Relaxed crystal structures

Ta3Hg (P4/nmm), relaxed in r2SCAN:
{"group": "P4/nmm", "origin": 2, "cell": {"a": 3.358, "c": 13.334}, "sites": [["Hg", "2c", 0.25, 0.25, 0.0698], ["Ta", "2c", 0.25, 0.25, 0.7935], ["Ta", "2c", 0.25, 0.25, 0.3158], ["Ta", "2c", 0.25, 0.25, 0.5641]]}

Ta3Re (Fm-3m), relaxed in PBEsol:
{"group": "Fm-3m", "cell": {"a": 6.43}, "sites": [["Re", "4a", 0, 0, 0], ["Ta", "4b", 0.5, 0.5, 0.5], ["Ta", "8c", 0.25, 0.25, 0.25]]}

Ta3Ir (Pm-3n), relaxed in PBEsol:
{"group": "Pm-3n", "cell": {"a": 5.114}, "sites": [["Ir", "2a", 0, 0, 0], ["Ta", "6c", 0.25, 0, 0.5]]}

Ta3Al (Pm-3n), relaxed in PBEsol:
{"group": "Pm-3n", "cell": {"a": 5.151}, "sites": [["Al", "2a", 0, 0, 0], ["Ta", "6c", 0.25, 0, 0.5]]}

Ta3In (P4/nmm), relaxed in r2SCAN:
{"group": "P4/nmm", "origin": 2, "cell": {"a": 3.371, "c": 13.599}, "sites": [["In", "2c", 0.25, 0.25, 0.0804], ["Ta", "2c", 0.25, 0.25, 0.7873], ["Ta", "2c", 0.25, 0.25, 0.3201], ["Ta", "2c", 0.25, 0.25, 0.5627]]}

Ta3Ge (Pm-3n), relaxed in PBEsol:
{"group": "Pm-3n", "cell": {"a": 5.117}, "sites": [["Ge", "2a", 0, 0, 0], ["Ta", "6c", 0.25, 0, 0.5]]}
